Relaxed structures from a DFT study of the coincidence interface of NiAl(110) with O-terminated α-quartz SiO2(0001)

They can include metastable forms and reference structures, such as a clean host or a free molecule. Learned potentials proposed many of the starting structures, and made any amorphous part.

A slab (Al92Ni92O96Si40), relaxed in r2SCAN with the first 54 atoms held:
320
Lattice="8.5906 0 0 0 20.2483 0 0 0 36.6598" pbc="T T F"
O 2.204 10.683 15.004
Si 1.721 12.199 14.986
Si 1.805 7.101 15.274
Si 5.924 9.851 15.254
Si 6.051 14.707 15.316
Si 1.688 17.089 15.278
Si 6.151 19.43 15.291
Si 5.831 4.633 15.406
Si 1.35 2.234 15.478
O 5.475 0.411 16.063
O 1.165 8.38 16.075
O 6.087 8.533 16.167
O 5.422 11.062 16.227
O 2.344 15.921 16.221
O 1.01 3.581 16.292
O 2.326 6.003 16.324
O 6.557 13.489 16.256
O 5.229 15.69 16.32
O 6.41 18.176 16.305
O 6.87 3.853 16.442
Al 2.36 9.73 16.408
O 0.728 17.831 16.376
O 1.416 0.973 16.541
O 1.46 12.817 16.513
O 4.889 5.296 16.588
Al 8.49 4.444 17.419
Al 5.874 12.322 17.435
Al 3.287 5 17.469
Al 5.809 16.915 17.486
Al 0.069 16.781 17.748
Al 2.833 0.674 17.845
Al 5.644 0.659 17.79
Al 0.334 8.46 17.813
Ni 1.487 14.754 17.849
Al 3.006 16.685 17.767
Al 0.117 0.612 17.882
Al 5.774 8.43 17.896
Al 0.188 12.48 17.869
Al 2.891 12.56 17.862
Ni 4.17 10.477 18.016
Ni 4.417 14.513 17.955
Ni 7.367 14.653 17.955
Ni 1.925 3.15 18.133
Al 5.869 4.613 18.054
Ni 1.561 18.764 18.07
Ni 4.206 18.799 18.109
Ni 7.201 18.951 18.06
Ni 7.101 2.482 18.156
Ni 4.3 2.659 18.248
Ni 1.363 6.28 18.172
Ni 7.521 10.481 18.205
Ni 7.466 6.517 18.257
Ni 2.962 8.428 18.309
Ni 1.549 10.507 18.403
O 3.684 18.669 6.448
O 4.52 12.809 6.544
O 8.11 16.12 6.521
O 8.461 0.484 6.739
O 0.289 10.137 6.667
O 4.642 2.841 6.813
O 8.541 5.277 6.795
O 4.353 7.25 6.817
O 5.24 11.863 7.633
O 0.782 19.758 7.602
O 0.904 4.351 7.717
O 5.289 1.827 7.889
O 0.956 9.298 7.873
O 4.97 16.871 7.926
Si 3.815 18.157 7.913
O 5.211 6.616 8.027
Si 7.545 16.307 7.957
Si 4.045 12.869 8.09
O 6.249 17.434 8.058
Si 8.327 10.336 8.174
Si 8.212 0.387 8.338
Si 4.062 2.803 8.32
Si 3.963 7.617 8.343
Si 8.277 5.193 8.384
O 2.617 12.292 8.516
O 6.907 9.768 8.62
O 2.544 17.414 8.606
O 2.61 2.264 8.692
O 6.958 14.953 8.679
O 7.037 4.417 9.02
O 2.654 7.034 9.04
O 4.356 9.031 9.008
O 0.106 11.641 9.049
O 4.358 19.223 9.042
O 6.976 19.906 8.995
O 4.421 14.087 9.067
O 8.519 17.028 9.061
O 0.117 1.573 9.319
O 4.426 3.967 9.384
O 0.076 6.417 9.364
Si 5.726 9.565 9.688
Si 1.522 12.125 9.685
Si 5.816 14.609 9.734
Si 1.371 17.327 9.685
Si 1.551 2.055 9.885
Si 5.656 19.629 9.873
Si 5.829 4.377 10.079
Si 1.415 6.988 10.066
O 5.393 10.935 10.467
O 1.344 13.506 10.48
O 1.274 18.715 10.547
O 5.342 0.785 10.639
O 1.094 8.462 10.639
O 1.307 3.441 10.698
O 6.229 8.448 10.749
O 2.003 10.974 10.72
O 6.322 13.41 10.705
O 5.484 15.879 10.668
O 1.724 16.145 10.741
O 5.653 5.827 10.77
O 2.137 0.95 10.902
O 5.987 18.502 10.993
O 6.149 3.269 11.219
O 1.815 5.982 11.287
Si 5.825 12.106 11.491
Si 1.584 14.741 11.486
Si 6.057 7.123 11.63
Si 1.649 9.661 11.572
Si 1.77 19.799 11.62
Si 5.785 17.067 11.693
Si 5.722 1.816 11.798
Si 1.506 4.508 11.883
O 3.007 9.154 12.275
O 2.963 14.544 12.326
O 7.458 6.886 12.409
O 7.05 11.626 12.413
O 4.526 12.431 12.407
O 0.275 14.757 12.467
O 7.145 16.788 12.541
O 3.063 19.309 12.453
O 6.929 1.277 12.715
O 4.383 1.995 12.7
O 4.873 7.339 12.711
O 0.515 10.005 12.668
O 4.485 17.1 12.681
O 0.58 20.106 12.673
O 0.122 4.584 12.758
O 2.741 4.098 12.858
Si 3.882 13.63 13.275
Si 3.947 8.474 13.371
Si 8.119 11.023 13.433
Si 8.17 15.886 13.383
Si 8.048 5.864 13.498
Si 3.874 18.367 13.472
Si 8.124 0.654 13.58
Si 3.68 3.056 13.659
O 0.823 16.732 13.984
O 4.849 9.611 14.073
O 0.357 12.251 14.122
O 5.1 14.36 14.056
O 5.173 19.11 14.06
O 0.666 6.547 14.312
O 0.234 1.896 14.373
O 4.868 3.836 14.437
O 2.907 13.111 14.446
O 6.831 5.527 14.523
O 3.071 7.737 14.519
O 7.359 10.218 14.608
O 7.405 15.33 14.701
O 2.927 17.978 14.735
O 7.59 19.861 14.693
O 2.802 2.315 14.793
Ni 4.479 12.614 19.71
Ni 4.454 16.679 19.718
Ni 7.178 16.691 19.659
Ni 7.212 12.613 19.766
Al 0.119 14.619 19.841
Al 2.965 14.636 19.809
Al 5.852 14.644 19.837
Ni 1.524 16.648 19.787
Ni 1.517 0.437 19.927
Ni 4.359 0.493 19.933
Ni 7.221 0.534 19.865
Al 0.157 2.54 19.898
Al 2.989 6.612 19.944
Ni 7.273 8.546 19.934
Al 5.837 10.588 19.916
Al 0.062 18.699 19.923
Al 5.801 18.743 19.929
Ni 7.337 4.529 19.966
Ni 4.299 4.556 19.957
Al 5.812 6.528 19.978
Ni 1.553 12.592 19.958
Al 2.919 18.689 19.995
Al 2.915 2.48 20.115
Al 5.795 2.545 20.068
Ni 1.556 4.577 20.08
Ni 4.52 8.578 20.063
Al 3.061 10.555 20.105
Al 0.156 6.569 20.155
Ni 1.478 8.593 20.184
Al 0.076 10.594 20.175
Ni 1.546 14.634 21.826
Ni 4.418 14.658 21.833
Al 0.067 16.653 21.837
Al 2.977 16.655 21.843
Al 5.835 16.673 21.849
Al 0.077 0.474 21.941
Al 3.019 12.633 21.931
Al 5.82 12.634 21.892
Ni 7.238 14.642 21.862
Ni 4.405 18.68 21.94
Al 2.945 0.46 21.988
Al 5.824 0.475 21.958
Ni 1.482 2.496 22.026
Ni 4.39 2.499 22.034
Ni 7.283 2.499 21.97
Al 5.829 4.52 22.011
Ni 4.408 6.539 21.993
Ni 7.23 6.524 22.036
Al 5.864 8.56 22.04
Ni 4.457 10.596 22.047
Ni 7.2 10.62 22.048
Al 0.079 12.638 21.952
Ni 1.485 18.679 21.955
Ni 7.246 18.695 21.951
Al 0.103 4.528 22.056
Al 2.965 4.53 22.064
Ni 1.588 6.557 22.077
Al 0.077 8.571 22.094
Al 2.999 8.568 22.068
Ni 1.574 10.607 22.073
Ni 1.535 16.661 23.844
Al 0.104 14.64 23.889
Al 2.97 14.646 23.885
Al 5.819 14.656 23.903
Ni 4.406 16.684 23.916
Ni 7.234 16.667 23.939
Al 2.947 18.698 23.949
Ni 1.506 0.492 23.988
Ni 4.407 0.473 23.989
Ni 7.25 0.471 23.988
Al 0.085 2.514 24.043
Al 2.952 2.501 24.036
Al 5.84 2.49 24.042
Al 0.095 10.602 24.036
Al 2.988 10.598 24.045
Ni 1.565 12.609 23.96
Ni 4.42 12.621 24.029
Ni 7.216 12.627 23.982
Al 0.094 18.694 23.964
Al 5.822 18.692 23.972
Ni 1.527 4.543 24.093
Ni 4.418 4.503 24.077
Ni 7.251 4.532 24.101
Al 2.997 6.544 24.087
Al 5.82 6.54 24.081
Al 0.101 6.551 24.069
Ni 1.54 8.577 24.1
Ni 4.42 8.569 24.065
Ni 7.259 8.574 24.085
Al 5.836 10.606 24.066
Al 0.094 12.629 25.933
Ni 1.547 14.618 25.911
Ni 4.351 14.682 25.891
Ni 7.285 14.671 25.891
Al 0.177 16.658 25.869
Al 2.912 16.672 25.902
Ni 4.334 18.691 25.949
Al 5.831 0.409 26.044
Al 0.103 0.479 25.999
Al 2.95 0.478 25.99
Ni 1.531 2.503 26.045
Ni 1.529 10.597 26.041
Ni 4.409 10.611 26.029
Ni 7.263 10.612 26.044
Al 5.784 16.661 26.036
Ni 1.533 18.715 25.999
Ni 7.293 18.658 25.968
Ni 4.4 2.477 26.055
Ni 7.256 2.494 26.058
Al 0.106 4.548 26.128
Al 2.974 4.517 26.091
Al 5.819 4.524 26.129
Ni 1.566 6.563 26.066
Ni 4.397 6.553 26.143
Ni 7.244 6.555 26.074
Al 0.103 8.549 26.124
Al 2.991 8.585 26.077
Al 5.819 8.583 26.08
Al 2.998 12.619 26.051
Al 5.78 12.708 26.146
Ni 7.459 16.662 27.796
Ni 1.558 0.461 27.925
Ni 1.483 12.641 27.865
Ni 7.349 12.615 27.884
Ni 5.867 14.757 27.895
Ni 4.18 16.593 27.887
Ni 5.788 18.536 27.907
Ni 4.352 0.475 27.962
Ni 7.293 0.495 27.96
Ni 1.568 4.479 28.011
Ni 0.118 6.473 28.042
Ni 1.575 8.636 28.028
Ni 4.387 8.665 28.012
Ni 7.24 8.654 28.027
Al 0.075 14.595 27.998
Al 2.989 14.574 28.018
Ni 1.492 16.683 27.974
Al 0.068 18.769 28.044
Al 5.819 2.457 28.106
Ni 7.258 4.485 28.099
Ni 4.36 4.573 28.111
Al 2.957 10.677 28.107
Al 5.844 10.652 28.098
Al 3.024 18.685 28.107
Al 0.12 2.472 28.167
Al 2.966 2.484 28.178
Al 2.875 6.584 28.21
Al 5.906 6.649 28.164
Al 0.115 10.656 28.157
Al 5.86 16.721 29.51
Al 5.846 19.992 29.639
Al 0.102 7.998 29.728
Al 5.826 4.548 29.933
Al 8.588 16.679 29.892

A slab (Al92Ni92O96Si40, net moment 2 μB), relaxed in r2SCAN with the first 54 atoms held:
320
Lattice="8.5906 0 0 0 20.2483 0 0 0 36.6598" pbc="T T F"
O 2.204 10.683 15.004
Si 1.721 12.199 14.986
Si 1.805 7.101 15.274
Si 5.924 9.851 15.254
Si 6.051 14.707 15.316
Si 1.688 17.089 15.278
Si 6.151 19.43 15.291
Si 5.831 4.633 15.406
Si 1.35 2.234 15.478
O 5.475 0.411 16.063
O 1.165 8.38 16.075
O 6.087 8.533 16.167
O 5.422 11.062 16.227
O 2.344 15.921 16.221
O 1.01 3.581 16.292
O 2.326 6.003 16.324
O 6.557 13.489 16.256
O 5.229 15.69 16.32
O 6.41 18.176 16.305
O 6.87 3.853 16.442
Al 2.36 9.73 16.408
O 0.728 17.831 16.376
O 1.416 0.973 16.541
O 1.46 12.817 16.513
O 4.889 5.296 16.588
Al 8.49 4.444 17.419
Al 5.874 12.322 17.435
Al 3.287 5 17.469
Al 5.809 16.915 17.486
Al 0.069 16.781 17.748
Al 2.833 0.674 17.845
Al 5.644 0.659 17.79
Al 0.334 8.46 17.813
Ni 1.487 14.754 17.849
Al 3.006 16.685 17.767
Al 0.117 0.612 17.882
Al 5.774 8.43 17.896
Al 0.188 12.48 17.869
Al 2.891 12.56 17.862
Ni 4.17 10.477 18.016
Ni 4.417 14.513 17.955
Ni 7.367 14.653 17.955
Ni 1.925 3.15 18.133
Al 5.869 4.613 18.054
Ni 1.561 18.764 18.07
Ni 4.206 18.799 18.109
Ni 7.201 18.951 18.06
Ni 7.101 2.482 18.156
Ni 4.3 2.659 18.248
Ni 1.363 6.28 18.172
Ni 7.521 10.481 18.205
Ni 7.466 6.517 18.257
Ni 2.962 8.428 18.309
Ni 1.549 10.507 18.403
O 3.613 18.629 6.438
O 4.515 12.812 6.531
O 8.08 16.019 6.532
O 0.288 10.148 6.659
O 0.01 0.402 6.779
O 4.604 2.861 6.779
O 8.555 5.294 6.788
O 4.348 7.271 6.808
O 5.248 11.872 7.619
O 0.919 4.361 7.701
O 5.007 16.93 7.719
O 5.265 1.832 7.835
O 0.906 19.727 7.751
O 0.959 9.302 7.858
Si 3.842 18.128 7.949
O 5.214 6.628 8.008
Si 7.52 16.332 7.98
Si 4.05 12.871 8.08
O 6.285 17.482 8.105
Si 8.331 10.339 8.17
Si 4.061 2.822 8.301
Si 3.969 7.626 8.34
Si 8.283 0.373 8.364
Si 8.294 5.199 8.378
O 2.623 12.298 8.512
O 6.91 9.776 8.612
O 2.575 17.405 8.63
O 2.616 2.281 8.693
O 6.963 14.961 8.675
O 7.054 4.421 9.009
O 2.666 7.04 9.043
O 4.362 9.041 9.004
O 0.114 11.645 9.043
O 4.427 14.099 9.045
O 8.548 17.053 9.018
O 4.396 19.232 9.007
O 7.007 19.926 8.987
O 0.124 1.601 9.324
O 4.445 3.977 9.363
O 0.091 6.42 9.361
Si 5.732 9.572 9.686
Si 1.529 12.126 9.684
Si 5.813 14.616 9.731
Si 1.377 17.335 9.695
Si 1.561 2.073 9.89
Si 5.69 19.639 9.863
Si 5.844 4.384 10.068
Si 1.425 6.996 10.069
O 5.402 10.948 10.456
O 1.349 13.508 10.476
O 5.349 0.79 10.621
O 1.098 8.473 10.629
O 5.477 15.907 10.633
O 1.286 18.72 10.552
O 1.325 3.459 10.702
O 6.236 8.456 10.745
O 2.014 10.977 10.715
O 6.316 13.425 10.706
O 1.705 16.142 10.739
O 5.667 5.834 10.756
O 2.145 0.956 10.897
O 5.999 18.513 10.988
O 6.156 3.272 11.205
O 1.823 5.997 11.294
Si 5.826 12.114 11.491
Si 1.583 14.737 11.49
Si 6.062 7.128 11.626
Si 1.653 9.666 11.57
Si 1.777 19.812 11.626
Si 5.788 17.075 11.683
Si 5.724 1.822 11.787
Si 1.514 4.522 11.892
O 3.008 9.157 12.272
O 2.969 14.552 12.319
O 7.46 6.893 12.407
O 7.051 11.638 12.411
O 4.522 12.437 12.398
O 3.071 19.317 12.449
O 0.276 14.751 12.469
O 7.149 16.777 12.52
O 6.929 1.278 12.703
O 4.382 2.005 12.682
O 4.871 7.342 12.698
O 0.512 10.014 12.656
O 4.486 17.108 12.664
O 0.582 20.116 12.669
O 0.124 4.592 12.753
O 2.748 4.111 12.864
Si 3.882 13.633 13.274
Si 3.947 8.473 13.369
Si 8.118 11.028 13.432
Si 8.171 15.886 13.382
Si 8.047 5.869 13.5
Si 3.876 18.37 13.47
Si 8.122 0.66 13.579
Si 3.683 3.057 13.658
O 0.822 16.733 13.98
O 4.851 9.608 14.07
O 0.358 12.253 14.119
O 5.101 14.36 14.052
O 5.176 19.107 14.056
O 0.664 6.549 14.311
O 0.23 1.9 14.372
O 4.874 3.827 14.437
O 2.901 13.114 14.436
O 6.825 5.527 14.514
O 3.069 7.73 14.508
O 7.356 10.217 14.598
O 7.401 15.333 14.693
O 2.925 17.975 14.724
O 7.588 19.859 14.683
O 2.797 2.309 14.779
Ni 4.479 12.614 19.71
Ni 4.454 16.679 19.718
Ni 7.177 16.691 19.659
Ni 7.213 12.613 19.766
Al 0.119 14.619 19.841
Al 2.965 14.636 19.809
Al 5.852 14.644 19.837
Ni 1.524 16.649 19.786
Ni 1.517 0.438 19.927
Ni 4.359 0.493 19.934
Ni 7.221 0.533 19.866
Al 0.158 2.541 19.897
Al 2.989 6.612 19.944
Ni 7.273 8.547 19.935
Al 5.837 10.588 19.916
Al 0.062 18.699 19.923
Al 5.801 18.743 19.929
Ni 7.337 4.529 19.966
Ni 4.299 4.557 19.957
Al 5.812 6.528 19.977
Ni 1.553 12.592 19.958
Al 2.919 18.689 19.995
Al 2.914 2.48 20.115
Al 5.795 2.545 20.068
Ni 1.556 4.577 20.08
Ni 4.52 8.578 20.063
Al 3.061 10.556 20.105
Al 0.156 6.569 20.155
Ni 1.479 8.593 20.184
Al 0.076 10.594 20.175
Ni 1.547 14.634 21.826
Ni 4.418 14.658 21.834
Al 0.067 16.653 21.837
Al 2.977 16.655 21.843
Al 5.835 16.673 21.849
Al 0.077 0.474 21.941
Al 3.019 12.633 21.931
Al 5.82 12.634 21.892
Ni 7.238 14.642 21.862
Ni 4.405 18.68 21.94
Al 2.945 0.46 21.989
Al 5.824 0.476 21.959
Ni 1.482 2.496 22.026
Ni 4.389 2.499 22.034
Ni 7.284 2.499 21.97
Al 5.829 4.521 22.011
Ni 4.408 6.539 21.992
Ni 7.23 6.524 22.035
Al 5.864 8.56 22.04
Ni 4.458 10.596 22.047
Ni 7.2 10.62 22.048
Al 0.079 12.638 21.952
Ni 1.485 18.679 21.956
Ni 7.246 18.695 21.951
Al 0.104 4.528 22.056
Al 2.964 4.53 22.063
Ni 1.588 6.558 22.076
Al 0.077 8.572 22.094
Al 2.999 8.568 22.068
Ni 1.574 10.608 22.074
Ni 1.535 16.662 23.845
Al 0.104 14.64 23.889
Al 2.97 14.646 23.885
Al 5.819 14.656 23.903
Ni 4.406 16.685 23.915
Ni 7.234 16.668 23.939
Al 2.947 18.699 23.949
Ni 1.506 0.492 23.989
Ni 4.407 0.474 23.991
Ni 7.25 0.472 23.989
Al 0.086 2.514 24.043
Al 2.952 2.502 24.036
Al 5.84 2.491 24.041
Al 0.095 10.603 24.036
Al 2.988 10.598 24.045
Ni 1.565 12.609 23.961
Ni 4.42 12.621 24.029
Ni 7.216 12.627 23.982
Al 0.093 18.694 23.964
Al 5.822 18.692 23.972
Ni 1.527 4.543 24.094
Ni 4.417 4.504 24.074
Ni 7.251 4.532 24.099
Al 2.997 6.545 24.087
Al 5.82 6.54 24.079
Al 0.101 6.551 24.069
Ni 1.539 8.578 24.1
Ni 4.42 8.568 24.066
Ni 7.259 8.573 24.086
Al 5.836 10.606 24.066
Al 0.094 12.629 25.933
Ni 1.547 14.618 25.911
Ni 4.351 14.682 25.891
Ni 7.286 14.672 25.891
Al 0.177 16.658 25.869
Al 2.912 16.673 25.902
Ni 4.333 18.691 25.949
Al 5.831 0.409 26.045
Al 0.103 0.48 25.999
Al 2.95 0.479 25.991
Ni 1.531 2.504 26.046
Ni 1.529 10.597 26.041
Ni 4.409 10.611 26.03
Ni 7.263 10.612 26.044
Al 5.784 16.661 26.036
Ni 1.532 18.715 25.999
Ni 7.294 18.658 25.968
Ni 4.4 2.477 26.055
Ni 7.255 2.494 26.058
Al 0.106 4.548 26.129
Al 2.974 4.518 26.091
Al 5.819 4.524 26.124
Ni 1.565 6.562 26.067
Ni 4.398 6.554 26.141
Ni 7.243 6.555 26.073
Al 0.103 8.549 26.124
Al 2.991 8.585 26.077
Al 5.819 8.584 26.081
Al 2.998 12.619 26.051
Al 5.78 12.708 26.147
Ni 7.46 16.663 27.796
Ni 1.557 0.463 27.926
Ni 1.483 12.641 27.865
Ni 7.35 12.615 27.885
Ni 5.867 14.758 27.895
Ni 4.179 16.594 27.888
Ni 5.788 18.536 27.907
Ni 4.352 0.475 27.963
Ni 7.293 0.496 27.96
Ni 1.569 4.479 28.012
Ni 0.117 6.473 28.043
Ni 1.575 8.636 28.028
Ni 4.387 8.665 28.012
Ni 7.24 8.654 28.028
Al 0.075 14.596 27.998
Al 2.988 14.575 28.018
Ni 1.492 16.684 27.974
Al 0.068 18.77 28.044
Al 5.819 2.458 28.106
Ni 7.252 4.486 28.097
Ni 4.365 4.573 28.109
Al 2.957 10.677 28.107
Al 5.844 10.652 28.098
Al 3.024 18.686 28.107
Al 0.118 2.475 28.167
Al 2.967 2.486 28.178
Al 2.878 6.583 28.21
Al 5.905 6.648 28.164
Al 0.116 10.656 28.158
Al 5.86 16.722 29.51
Al 5.846 19.991 29.64
Al 0.103 7.998 29.728
Al 5.826 4.547 29.94
Al 8.588 16.68 29.892

A slab (Al92Ni92O96Si40), relaxed in r2SCAN with the first 54 atoms held:
320
Lattice="8.5906 0 0 0 20.2483 0 0 0 34.5805" pbc="T T F"
Si 1.721 12.199 16.845
O 2.204 10.683 16.863
Si 1.805 7.101 17.133
Si 5.924 9.851 17.113
Si 1.688 17.089 17.137
Si 6.151 19.43 17.15
Si 6.051 14.707 17.175
Si 1.35 2.234 17.337
Si 5.831 4.633 17.265
O 5.475 0.411 17.922
O 1.165 8.38 17.934
O 6.087 8.533 18.026
O 5.422 11.062 18.086
O 6.557 13.489 18.114
O 2.344 15.921 18.08
O 1.01 3.581 18.151
O 2.326 6.003 18.183
O 5.229 15.69 18.179
O 0.728 17.831 18.235
O 6.41 18.176 18.164
O 6.87 3.853 18.301
Al 2.36 9.73 18.267
O 1.416 0.973 18.4
O 4.889 5.296 18.447
O 1.46 12.817 18.372
Al 8.49 4.444 19.278
Al 3.287 5 19.328
Al 5.874 12.322 19.294
Al 5.809 16.915 19.345
Al 5.644 0.659 19.649
Al 3.006 16.685 19.626
Al 0.069 16.781 19.607
Al 0.117 0.612 19.741
Al 2.833 0.674 19.704
Al 0.334 8.46 19.672
Al 0.188 12.48 19.728
Al 2.891 12.56 19.721
Ni 1.487 14.754 19.708
Al 5.774 8.43 19.755
Ni 4.417 14.513 19.814
Ni 7.367 14.653 19.814
Al 5.869 4.613 19.913
Ni 4.17 10.477 19.875
Ni 1.561 18.764 19.929
Ni 7.201 18.951 19.919
Ni 7.101 2.482 20.015
Ni 1.925 3.15 19.992
Ni 1.363 6.28 20.031
Ni 4.206 18.799 19.968
Ni 4.3 2.659 20.106
Ni 7.466 6.517 20.116
Ni 7.521 10.481 20.064
Ni 2.962 8.428 20.168
Ni 1.549 10.507 20.262
Ni 0.41 13.707 5.81
Ni 6.607 16.959 6.085
Al 5.901 3.887 6.305
Ni 4.462 17.977 6.37
Ni 4.574 1.826 6.518
Ni 1.608 5.57 6.477
Ni 4.724 5.966 6.532
Ni 7.723 9.622 6.533
Ni 1.665 9.733 6.464
Ni 7.223 2.007 6.615
Ni 0.358 7.561 6.637
Ni 4.698 9.443 6.584
Ni 1.983 1.81 6.695
Al 6.405 7.678 6.71
Ni 2.057 17.642 6.728
Ni 8.388 18.188 6.719
Ni 6.006 19.881 6.824
Ni 7.428 5.563 7.041
Al 2.959 7.61 7.024
Al 0.207 15.781 6.99
Al 3.277 3.925 7.122
Al 0.302 11.737 7.092
Al 3.293 11.365 7.198
Al 0.047 0.246 7.26
Ni 2.057 13.45 7.29
Al 3.342 19.96 7.254
Al 0.469 3.63 7.526
Al 6.037 11.032 7.727
Al 3.609 16.206 7.763
Al 6.112 17.822 8.113
Al 1.02 8.782 8.441
O 3.406 14.47 8.391
Al 5.759 1.353 8.469
O 4.683 12.131 8.485
O 7.6 11.645 8.557
O 0.074 15.369 8.702
Al 1.16 18.499 8.741
O 3.816 4.271 8.864
Al 5.336 5.468 8.875
O 2.665 8.093 8.887
O 7.114 5.518 9.086
O 4.512 17.151 9.1
O 2.841 19.221 9.127
O 0.289 20.046 9.11
O 0.694 4.115 9.224
Si 4.066 13.366 9.433
O 7.063 17.399 9.511
O 7.067 1.634 9.578
O 4.459 1.796 9.569
O 4.914 6.948 9.625
O 0.495 9.702 9.776
Si 8.095 16.254 9.887
Si 8.376 5.14 10.044
Si 8.122 10.953 9.979
Si 3.941 18.389 10.006
Si 4.064 3.22 10.116
Si 3.747 7.89 10.117
Si 8.189 0.758 10.258
O 5.2 14.19 10.258
O 0.845 17.312 10.323
O 2.983 12.673 10.452
O 5.147 19.359 10.453
O 0.563 6.486 10.609
O 4.392 9.305 10.629
O 5.295 4.185 10.68
O 6.758 10.436 10.66
O 0.358 12.118 10.736
O 0.715 1.723 10.862
O 7.537 15.286 11.069
O 2.964 3.064 11.28
O 3.231 17.749 11.305
O 7.771 4.49 11.421
O 2.986 7.208 11.365
O 7.552 20.031 11.394
Si 1.794 12.216 11.492
Si 6.132 14.595 11.537
Si 5.656 9.682 11.573
Si 1.727 17.398 11.75
Si 6.042 19.624 11.798
Si 1.806 2.146 11.943
Si 1.483 6.939 11.88
Si 6.274 4.382 11.981
O 2.049 10.791 12.22
O 6.237 8.352 12.299
O 6.359 13.215 12.338
O 1.616 15.958 12.401
O 5.426 15.674 12.523
O 5.367 0.573 12.644
O 2.324 0.751 12.578
O 0.986 8.332 12.559
O 1.641 13.347 12.621
O 6.069 18.26 12.632
O 5.809 5.736 12.72
O 5.25 10.779 12.68
O 1.2 18.571 12.698
O 6.127 3.104 12.924
O 1.575 5.746 12.969
O 1.158 3.054 13.103
Si 1.552 9.67 13.298
Si 6.038 7.183 13.406
Si 5.729 12.148 13.388
Si 1.587 14.719 13.44
Si 5.738 16.942 13.493
Si 1.757 19.846 13.554
Si 5.627 1.778 13.685
Si 1.336 4.445 13.892
O 4.389 12.726 14.07
O 2.835 9.288 14.195
O 0.355 10.263 14.218
O 7.374 7.069 14.327
O 4.755 7.508 14.322
O 0.212 14.776 14.287
O 0.508 0.119 14.414
O 4.226 2.142 14.411
O 2.89 14.837 14.384
O 7.059 16.714 14.399
O 4.403 17.173 14.38
O 6.875 11.88 14.47
O 3.002 19.399 14.457
O 6.764 1.354 14.733
O 8.522 4.667 14.683
O 2.636 4.268 14.874
Si 3.865 8.548 15.182
Si 3.832 13.776 15.157
Si 8.048 11.118 15.263
Si 8.145 15.893 15.263
Si 3.875 18.374 15.338
Si 7.947 6.004 15.402
Si 8.055 0.743 15.469
Si 3.622 3.145 15.52
O 0.805 16.758 15.818
O 4.823 9.608 15.931
O 5.107 14.416 15.895
O 5.209 19.061 15.89
O 0.358 12.27 15.979
O 0.629 6.6 16.17
O 0.184 1.949 16.266
O 4.891 3.817 16.266
O 3.054 7.69 16.296
O 2.903 13.105 16.27
O 6.732 5.646 16.408
O 7.348 10.187 16.384
O 7.592 19.845 16.504
O 2.781 2.297 16.601
O 7.419 15.318 16.571
O 2.958 17.92 16.58
Ni 4.492 12.618 21.543
Ni 7.172 16.695 21.502
Ni 7.214 12.622 21.616
Ni 1.529 16.653 21.639
Ni 4.455 16.677 21.571
Ni 7.221 0.531 21.734
Al 0.119 14.628 21.696
Al 2.969 14.637 21.668
Al 5.852 14.651 21.697
Ni 1.517 0.442 21.785
Ni 4.359 0.492 21.801
Al 0.159 2.543 21.759
Ni 7.343 4.533 21.818
Ni 4.298 4.559 21.813
Al 5.81 6.536 21.833
Al 2.989 6.617 21.801
Ni 7.274 8.552 21.808
Al 5.837 10.59 21.782
Ni 1.551 12.594 21.809
Al 0.064 18.702 21.782
Al 5.8 18.746 21.79
Al 5.797 2.548 21.928
Ni 1.555 4.584 21.937
Ni 4.513 8.587 21.941
Al 2.916 18.693 21.856
Al 2.911 2.483 21.976
Al 0.161 6.582 22.013
Al 0.076 10.6 22.04
Al 3.066 10.568 21.969
Ni 1.488 8.607 22.061
Al 5.827 12.639 23.727
Ni 1.545 14.647 23.688
Ni 4.416 14.67 23.708
Ni 7.247 14.658 23.729
Al 0.076 16.67 23.682
Al 2.97 16.667 23.7
Al 5.835 16.689 23.691
Al 0.082 0.488 23.803
Al 5.825 0.49 23.823
Ni 7.286 2.515 23.841
Ni 4.406 6.539 23.849
Al 0.084 12.648 23.797
Al 3.013 12.642 23.772
Ni 1.49 18.694 23.833
Ni 4.397 18.702 23.81
Ni 7.252 18.715 23.815
Al 2.94 0.473 23.852
Ni 1.49 2.51 23.908
Ni 4.382 2.512 23.901
Al 0.107 4.54 23.903
Al 2.961 4.542 23.911
Al 5.829 4.531 23.854
Ni 7.235 6.539 23.903
Ni 1.585 6.574 23.948
Al 3.009 8.579 23.945
Al 5.858 8.569 23.914
Ni 4.455 10.597 23.936
Ni 7.207 10.622 23.934
Al 0.076 8.584 23.967
Ni 1.573 10.617 23.956
Al 2.97 14.666 25.745
Ni 1.525 16.687 25.719
Ni 4.396 16.699 25.729
Ni 7.258 16.685 25.731
Ni 4.396 0.497 25.837
Ni 7.261 0.493 25.837
Ni 1.548 12.629 25.801
Ni 4.416 12.635 25.786
Ni 7.248 12.636 25.798
Al 0.106 14.662 25.752
Al 5.826 14.669 25.752
Al 0.087 18.705 25.832
Al 2.955 18.71 25.827
Al 5.827 18.711 25.826
Ni 1.507 0.494 25.854
Al 0.087 2.522 25.913
Al 2.953 2.514 25.915
Al 5.838 2.513 25.896
Ni 4.409 4.532 25.892
Ni 7.252 4.548 25.898
Ni 1.532 4.554 25.92
Al 0.101 6.565 25.947
Al 5.822 6.555 25.935
Ni 1.552 8.589 25.943
Ni 7.249 8.583 25.94
Al 0.101 10.619 25.931
Al 2.991 10.616 25.941
Al 2.992 6.56 25.955
Ni 4.421 8.583 25.951
Al 5.833 10.616 25.959
Ni 1.538 14.673 27.662
Ni 4.395 14.676 27.662
Ni 7.263 14.674 27.667
Ni 1.524 18.704 27.74
Ni 4.392 18.703 27.733
Ni 7.257 18.696 27.743
Ni 1.524 2.503 27.823
Ni 4.4 2.497 27.815
Ni 7.254 2.499 27.821
Ni 1.541 10.635 27.84
Ni 1.538 6.565 27.859
Ni 4.411 6.564 27.867
Ni 7.256 6.567 27.858
Ni 4.4 10.637 27.865
Ni 7.273 10.637 27.851
Al 0.106 12.674 27.924
Al 2.974 12.675 27.928
Al 5.831 12.678 27.936
Al 0.102 16.676 27.872
Al 2.962 16.681 27.866
Al 5.824 16.677 27.869
Al 0.09 0.471 27.972
Al 2.96 0.472 27.956
Al 5.827 0.467 27.958
Al 0.095 4.532 28.026
Al 2.973 4.529 28.022
Al 5.83 4.528 28.024
Al 0.106 8.597 28.042
Al 2.975 8.595 28.049
Al 5.836 8.599 28.06
